Relaxed structures: P-3m1 TiSe2(0001) on I-42d ZnGeP2(101)

12 cells of TiSe2(0001) on 4 of ZnGeP2(101), with [1-210] along [010]; the film is strained by +2.1% and −2.5% in the plane and +0.8% along its normal. The learned potential PET-MAD placed the film on the substrate, for up to three pairs of terminations. DFT then relaxed up to 6 Å on each side of the interface, with the rest of the substrate held and the rest of the film rigid, and the same atoms of each slab alone.

The interface (40 Ge, 80 P, 48 Se, 24 Ti and 40 Zn atoms), relaxed in r2SCAN+rVV10:
232
Lattice="10.8644 0 0 0 11.9834 0 0 0 48" pbc="T T F"
P 2.007 6.754 6.641
P 7.439 6.754 6.641
Zn 2.531 9.034 7.367
Zn 7.963 9.034 7.367
P 1.406 11.154 7.417
P 6.838 11.154 7.417
Zn 4.591 2.889 7.527
Zn 10.023 2.889 7.527
P 3.673 5.382 7.558
P 9.105 5.382 7.558
Ge 2.895 1.027 8.056
Ge 8.327 1.027 8.056
Ge 0.174 6.795 8.218
Ge 5.606 6.795 8.218
P 1.255 2.698 8.768
P 6.687 2.698 8.768
P 4.349 8.726 8.762
P 9.782 8.726 8.762
Ge 0.152 10.628 9.338
Ge 5.584 10.628 9.338
Ge 2.549 4.549 9.477
Ge 7.981 4.549 9.477
P 4.056 0.311 9.998
P 9.489 0.311 9.998
P 1.301 6.333 10.174
P 6.733 6.333 10.174
Zn 5.399 2.097 10.649
Zn 10.832 2.097 10.649
Zn 2.799 8.162 10.568
Zn 8.231 8.162 10.568
P 4.012 3.922 11.209
P 9.444 3.922 11.209
P 1.373 9.944 11.229
P 6.805 9.944 11.229
Zn 2.731 11.73 11.839
Zn 8.163 11.73 11.839
Zn 5.36 5.715 11.907
Zn 10.793 5.715 11.907
P 1.358 1.569 12.47
P 6.79 1.569 12.47
P 4.074 7.561 12.47
P 9.506 7.561 12.47
Ge 2.716 3.365 13.055
Ge 8.148 3.365 13.055
Ge 0 9.356 13.055
Ge 5.432 9.356 13.055
P 1.381 5.17 13.66
P 6.813 5.17 13.66
P 4.097 11.162 13.66
P 9.529 11.162 13.66
Ge 0 0.984 14.265
Ge 5.432 0.984 14.265
Ge 2.716 6.976 14.265
Ge 8.148 6.976 14.265
P 4.074 2.78 14.85
P 9.506 2.78 14.85
P 1.358 8.772 14.85
P 6.79 8.772 14.85
Zn 0 4.596 15.476
Zn 5.432 4.596 15.476
Zn 2.716 10.588 15.476
Zn 8.148 10.588 15.476
P 1.335 0.41 16.081
P 6.767 0.41 16.081
P 4.051 6.402 16.081
P 9.484 6.402 16.081
Zn 2.716 2.216 16.686
Zn 8.148 2.216 16.686
Zn 0 8.207 16.686
Zn 5.432 8.207 16.686
P 1.358 4.032 17.312
P 6.79 4.032 17.312
P 4.074 10.024 17.312
P 9.506 10.024 17.312
Ge 2.716 5.827 17.897
Ge 8.148 5.827 17.897
Ge 0 11.819 17.897
Ge 5.432 11.819 17.897
P 4.097 1.641 18.502
P 9.529 1.641 18.502
P 1.381 7.633 18.502
P 6.813 7.633 18.502
Ge 0 3.447 19.108
Ge 5.432 3.447 19.108
Ge 2.716 9.439 19.108
Ge 8.148 9.439 19.108
P 4.074 5.242 19.692
P 9.506 5.242 19.692
P 1.358 11.234 19.692
P 6.79 11.234 19.692
Zn 2.716 1.067 20.318
Zn 8.148 1.067 20.318
Zn 0 7.058 20.318
Zn 5.432 7.058 20.318
P 1.335 2.873 20.923
P 6.767 2.873 20.923
P 4.051 8.864 20.923
P 9.484 8.864 20.923
Zn 2.716 4.678 21.529
Zn 8.148 4.678 21.529
Zn 0 10.67 21.529
Zn 5.432 10.67 21.529
P 4.074 0.503 22.154
P 9.506 0.503 22.154
P 1.358 6.494 22.154
P 6.79 6.494 22.154
Ge 0 2.298 22.739
Ge 5.432 2.298 22.739
Ge 2.716 8.29 22.739
Ge 8.148 8.29 22.739
P 4.097 4.104 23.344
P 9.529 4.104 23.344
P 1.381 10.095 23.344
P 6.813 10.095 23.344
Ge 0 5.909 23.95
Ge 5.432 5.909 23.95
Ge 2.716 11.901 23.95
Ge 8.148 11.901 23.95
P 1.358 1.713 24.534
P 6.79 1.713 24.534
P 4.074 7.705 24.534
P 9.506 7.705 24.534
Zn 8.147 3.523 25.136
Zn 2.609 3.596 25.1
Zn 5.384 9.546 25.105
Zn 0.026 9.507 25.153
P 9.568 11.354 25.713
P 6.774 5.306 25.802
P 1.271 5.384 25.844
P 4.031 11.329 25.771
Zn 5.416 1.12 26.333
Zn 8.186 7.121 26.399
Zn 2.747 7.165 26.42
Zn 0.071 1.164 26.475
P 3.993 2.933 26.849
P 6.76 8.916 26.841
P 9.474 2.985 26.986
P 1.405 8.992 26.986
Ge 8.204 10.617 27.404
Ge 5.329 4.688 27.545
Ge 10.756 4.82 27.689
Ge 2.815 10.7 27.669
P 6.865 0.404 28.05
P 4.227 6.635 28.238
P 1.443 0.524 28.387
P 9.47 6.694 28.352
Ge 8.032 2.287 28.683
Ge 2.699 2.504 28.719
Ge 0.203 8.355 28.899
Ge 5.724 8.386 28.882
P 9.411 10.014 29.28
P 6.311 3.719 29.483
P 1.232 4.133 29.495
P 4.079 9.979 29.511
Zn 2.856 5.726 29.826
Zn 5.492 11.796 29.814
Zn 10.452 0.092 29.905
Zn 7.971 8.126 29.906
P 4.788 2.181 30.055
P 9.639 2.307 30.302
Se 6.658 11.391 32.242
Se 8.546 2.341 32.337
Se 10.315 5.391 32.316
Se 3.098 5.465 32.311
Se 6.711 5.456 32.326
Se 1.252 8.414 32.267
Se 4.867 8.398 32.312
Se 8.501 8.359 32.333
Se 3.024 11.414 32.343
Se 1.273 2.409 32.368
Se 4.826 2.441 32.375
Se 10.378 11.404 32.392
Ti 1.217 6.452 33.83
Ti 6.653 9.337 33.828
Ti 3.041 9.362 33.848
Ti 4.835 0.269 33.86
Ti 8.496 0.302 33.901
Ti 10.396 3.421 33.904
Ti 2.959 3.458 33.891
Ti 6.706 3.531 33.867
Ti 8.542 6.35 33.879
Ti 4.921 6.457 33.894
Ti 10.394 9.357 33.868
Ti 1.294 0.416 33.972
Se 6.686 1.387 35.259
Se 4.886 4.362 35.333
Se 8.501 10.299 35.342
Se 3.119 1.405 35.384
Se 10.282 1.364 35.394
Se 8.507 4.338 35.382
Se 1.261 4.415 35.417
Se 3.072 7.356 35.371
Se 6.713 7.384 35.398
Se 10.312 7.355 35.392
Se 1.269 10.338 35.414
Se 4.875 10.336 35.384
Se 1.272 2.316 38.399
Se 4.893 2.316 38.399
Se 8.515 2.316 38.399
Se 3.082 5.312 38.399
Se 6.704 5.312 38.399
Se 10.325 5.312 38.399
Se 1.272 8.308 38.399
Se 4.893 8.308 38.399
Se 8.515 8.308 38.399
Se 3.082 11.304 38.399
Se 6.704 11.304 38.399
Se 10.325 11.304 38.399
Ti 1.267 0.309 39.923
Ti 4.888 0.309 39.923
Ti 8.51 0.309 39.923
Ti 3.078 3.305 39.923
Ti 6.699 3.305 39.923
Ti 10.321 3.305 39.923
Ti 1.267 6.3 39.923
Ti 4.888 6.3 39.923
Ti 8.51 6.3 39.923
Ti 3.078 9.296 39.923
Ti 6.699 9.296 39.923
Ti 10.321 9.296 39.923
Se 3.082 1.278 41.441
Se 6.703 1.278 41.441
Se 10.325 1.278 41.441
Se 1.271 4.274 41.441
Se 4.892 4.274 41.441
Se 8.514 4.274 41.441
Se 3.082 7.269 41.441
Se 6.703 7.269 41.441
Se 10.325 7.269 41.441
Se 1.271 10.265 41.441
Se 4.892 10.265 41.441
Se 8.514 10.265 41.441

The strained slab of P-3m1 TiSe2(0001) alone (48 Se and 24 Ti atoms), relaxed in r2SCAN+rVV10:
72
Lattice="10.8644 0 0 0 11.9834 0 0 0 22.4" pbc="T T F"
Se 1.273 2.433 6.572
Se 4.894 2.433 6.573
Se 8.516 2.433 6.573
Se 3.083 5.429 6.573
Se 6.705 5.429 6.573
Se 10.327 5.429 6.572
Se 1.273 8.425 6.572
Se 4.895 8.425 6.572
Se 8.516 8.425 6.572
Se 3.084 11.421 6.572
Se 6.705 11.421 6.572
Se 10.327 11.421 6.572
Ti 1.272 0.415 8.099
Ti 4.893 0.415 8.098
Ti 8.515 0.415 8.099
Ti 3.083 3.411 8.099
Ti 6.704 3.411 8.099
Ti 10.326 3.412 8.099
Ti 1.273 6.407 8.099
Ti 4.895 6.407 8.099
Ti 8.516 6.407 8.099
Ti 3.083 9.403 8.099
Ti 6.705 9.403 8.098
Ti 10.326 9.403 8.098
Se 3.082 1.397 9.618
Se 6.703 1.397 9.618
Se 10.325 1.397 9.618
Se 1.271 4.393 9.618
Se 4.893 4.393 9.618
Se 8.514 4.393 9.619
Se 3.082 7.388 9.619
Se 6.703 7.388 9.619
Se 10.325 7.389 9.618
Se 1.271 10.384 9.618
Se 4.893 10.384 9.618
Se 8.514 10.384 9.618
Se 1.273 2.361 12.672
Se 4.894 2.361 12.672
Se 8.516 2.361 12.672
Se 3.084 5.357 12.672
Se 6.705 5.357 12.672
Se 10.327 5.357 12.672
Se 1.273 8.353 12.672
Se 4.894 8.353 12.672
Se 8.516 8.353 12.672
Se 3.084 11.349 12.672
Se 6.705 11.349 12.672
Se 10.327 11.349 12.672
Ti 1.268 0.354 14.196
Ti 4.889 0.354 14.196
Ti 8.511 0.354 14.196
Ti 3.079 3.349 14.196
Ti 6.7 3.349 14.196
Ti 10.322 3.349 14.196
Ti 1.268 6.345 14.196
Ti 4.889 6.345 14.196
Ti 8.511 6.345 14.196
Ti 3.079 9.341 14.196
Ti 6.7 9.341 14.196
Ti 10.322 9.341 14.196
Se 3.083 1.323 15.714
Se 6.704 1.323 15.714
Se 10.326 1.323 15.714
Se 1.272 4.319 15.714
Se 4.893 4.319 15.714
Se 8.515 4.319 15.714
Se 3.083 7.314 15.714
Se 6.704 7.314 15.714
Se 10.326 7.314 15.714
Se 1.272 10.31 15.714
Se 4.893 10.31 15.714
Se 8.515 10.31 15.714

The interface (40 Ge, 80 P, 48 Se, 24 Ti and 40 Zn atoms), relaxed in r2SCAN+rVV10:
232
Lattice="10.8644 0 0 0 11.9834 0 0 0 50.4" pbc="T T F"
P 1.011 7.605 7.434
P 6.443 7.605 7.434
Zn 2.644 6.194 7.882
Zn 8.076 6.194 7.882
Zn 2.305 9.184 8.592
Zn 7.737 9.184 8.592
P 4.215 4.929 8.836
P 9.648 4.929 8.836
P 1.198 11.241 8.765
P 6.63 11.241 8.765
Ge 0.012 6.86 9.404
Ge 5.445 6.86 9.404
P 1.332 2.78 9.84
P 6.764 2.78 9.84
Ge 2.424 0.824 9.884
Ge 7.856 0.824 9.884
P 4.071 8.677 10.041
P 9.503 8.677 10.041
Ge 2.743 4.485 10.626
Ge 8.175 4.485 10.626
Ge 5.394 10.492 10.613
Ge 10.826 10.492 10.613
P 1.361 6.287 11.241
P 6.793 6.287 11.241
P 4.113 0.335 11.308
P 9.545 0.335 11.308
Zn 0.044 2.201 11.805
Zn 5.476 2.201 11.805
Zn 2.695 8.111 11.865
Zn 8.127 8.111 11.865
P 4.055 3.945 12.471
P 9.488 3.945 12.471
P 1.313 9.929 12.452
P 6.745 9.929 12.452
Zn 0.005 5.746 13.058
Zn 5.437 5.746 13.058
Zn 2.692 11.718 13.105
Zn 8.124 11.718 13.105
P 1.358 1.569 13.692
P 6.79 1.569 13.692
P 4.074 7.561 13.692
P 9.506 7.561 13.692
Ge 2.716 3.365 14.277
Ge 8.148 3.365 14.277
Ge 0 9.356 14.277
Ge 5.432 9.356 14.277
P 1.381 5.17 14.883
P 6.813 5.17 14.883
P 4.097 11.162 14.883
P 9.529 11.162 14.883
Ge 0 0.984 15.488
Ge 5.432 0.984 15.488
Ge 2.716 6.976 15.488
Ge 8.148 6.976 15.488
P 4.074 2.78 16.073
P 9.506 2.78 16.073
P 1.358 8.772 16.073
P 6.79 8.772 16.073
Zn 0 4.596 16.698
Zn 5.432 4.596 16.698
Zn 2.716 10.588 16.698
Zn 8.148 10.588 16.698
P 1.335 0.41 17.304
P 6.767 0.41 17.304
P 4.051 6.402 17.304
P 9.484 6.402 17.304
Zn 2.716 2.216 17.909
Zn 8.148 2.216 17.909
Zn 0 8.207 17.909
Zn 5.432 8.207 17.909
P 1.358 4.032 18.534
P 6.79 4.032 18.534
P 4.074 10.024 18.534
P 9.506 10.024 18.534
Ge 2.716 5.827 19.119
Ge 8.148 5.827 19.119
Ge 0 11.819 19.119
Ge 5.432 11.819 19.119
P 4.097 1.641 19.725
P 9.529 1.641 19.725
P 1.381 7.633 19.725
P 6.813 7.633 19.725
Ge 0 3.447 20.33
Ge 5.432 3.447 20.33
Ge 2.716 9.439 20.33
Ge 8.148 9.439 20.33
P 4.074 5.242 20.915
P 9.506 5.242 20.915
P 1.358 11.234 20.915
P 6.79 11.234 20.915
Zn 2.716 1.067 21.54
Zn 8.148 1.067 21.54
Zn 0 7.058 21.54
Zn 5.432 7.058 21.54
P 1.335 2.873 22.146
P 6.767 2.873 22.146
P 4.051 8.864 22.146
P 9.484 8.864 22.146
Zn 2.716 4.678 22.751
Zn 8.148 4.678 22.751
Zn 0 10.67 22.751
Zn 5.432 10.67 22.751
P 4.074 0.503 23.376
P 9.506 0.503 23.376
P 1.358 6.494 23.376
P 6.79 6.494 23.376
Ge 0 2.298 23.961
Ge 5.432 2.298 23.961
Ge 2.716 8.29 23.961
Ge 8.148 8.29 23.961
P 4.097 4.104 24.567
P 9.529 4.104 24.567
P 1.381 10.095 24.567
P 6.813 10.095 24.567
Ge 0 5.909 25.172
Ge 5.432 5.909 25.172
Ge 2.716 11.901 25.172
Ge 8.148 11.901 25.172
P 1.358 1.713 25.757
P 6.79 1.713 25.757
P 4.074 7.705 25.757
P 9.506 7.705 25.757
Zn 8.133 3.542 26.346
Zn 5.415 9.524 26.347
Zn 2.716 3.536 26.398
Zn 10.842 9.539 26.359
P 1.333 5.344 26.999
P 6.766 5.34 26.97
P 4.047 11.322 26.971
P 9.452 11.329 27.02
Zn 0.024 1.139 27.595
Zn 5.38 1.153 27.564
Zn 8.186 7.089 27.644
Zn 2.766 7.101 27.66
P 9.518 2.946 28.1
P 4.087 3 28.248
P 6.812 8.933 28.178
P 1.434 8.983 28.162
Ge 5.461 4.818 28.82
Ge 10.82 4.771 28.792
Ge 2.743 10.802 28.829
Ge 8.079 10.773 28.84
P 6.654 0.539 29.419
P 1.437 0.625 29.444
Ge 10.563 8.449 29.509
P 4.042 6.495 29.642
P 9.454 6.499 29.612
Ge 5.123 8.461 29.612
Ge 8.066 2.374 29.824
Ge 2.666 2.548 30.047
P 7.126 4.417 30.389
P 1.395 4.411 30.617
Zn 10.514 0.014 30.743
P 3.859 10.015 30.722
P 9.344 9.997 30.656
Zn 5.176 11.911 31.209
P 9.112 1.591 31.654
Zn 10.688 3.163 31.666
P 4.182 2.033 31.805
Zn 5.815 3.654 32.069
Se 7.223 8.264 33.84
Se 5.371 5.254 33.926
Se 9.031 5.253 33.898
Se 3.561 8.236 33.871
Se 10.81 8.271 33.859
Se 1.739 11.272 33.892
Se 5.423 11.277 33.865
Se 3.532 2.231 34.022
Se 7.225 2.306 33.975
Se 1.751 5.26 33.984
Se 9.022 11.294 33.966
Se 0.001 2.323 34.111
Ti 7.266 6.286 35.406
Ti 10.796 6.327 35.434
Ti 1.757 9.227 35.389
Ti 5.414 9.167 35.365
Ti 8.999 9.283 35.436
Ti 3.574 0.107 35.476
Ti 10.835 0.223 35.544
Ti 7.218 0.262 35.49
Ti 3.514 6.286 35.473
Ti 5.456 3.281 35.577
Ti 9 3.296 35.564
Ti 1.666 3.378 35.648
Se 5.404 7.217 36.914
Se 3.595 10.148 36.942
Se 7.176 10.19 36.944
Se 1.818 1.214 36.978
Se 5.367 1.191 36.965
Se 9 1.234 37.016
Se 3.605 4.237 37.002
Se 7.2 4.286 37.027
Se 9.002 7.236 36.962
Se 1.753 7.255 36.975
Se 10.825 10.18 36.983
Se 10.783 4.299 37.078
Se 3.579 2.183 40.013
Se 7.2 2.183 40.013
Se 10.822 2.183 40.013
Se 1.768 5.179 40.013
Se 5.39 5.179 40.013
Se 9.011 5.179 40.013
Se 3.579 8.175 40.013
Se 7.2 8.175 40.013
Se 10.822 8.175 40.013
Se 1.768 11.171 40.013
Se 5.39 11.171 40.013
Se 9.011 11.171 40.013
Ti 3.574 0.176 41.537
Ti 7.195 0.176 41.537
Ti 10.817 0.176 41.537
Ti 1.763 3.171 41.537
Ti 5.385 3.171 41.537
Ti 9.006 3.171 41.537
Ti 3.574 6.167 41.537
Ti 7.195 6.167 41.537
Ti 10.817 6.167 41.537
Ti 1.763 9.163 41.537
Ti 5.385 9.163 41.537
Ti 9.006 9.163 41.537
Se 1.767 1.145 43.055
Se 5.389 1.145 43.055
Se 9.01 1.145 43.055
Se 3.578 4.14 43.055
Se 7.199 4.14 43.055
Se 10.821 4.14 43.055
Se 1.767 7.136 43.055
Se 5.389 7.136 43.055
Se 9.01 7.136 43.055
Se 3.578 10.132 43.055
Se 7.199 10.132 43.055
Se 10.821 10.132 43.055
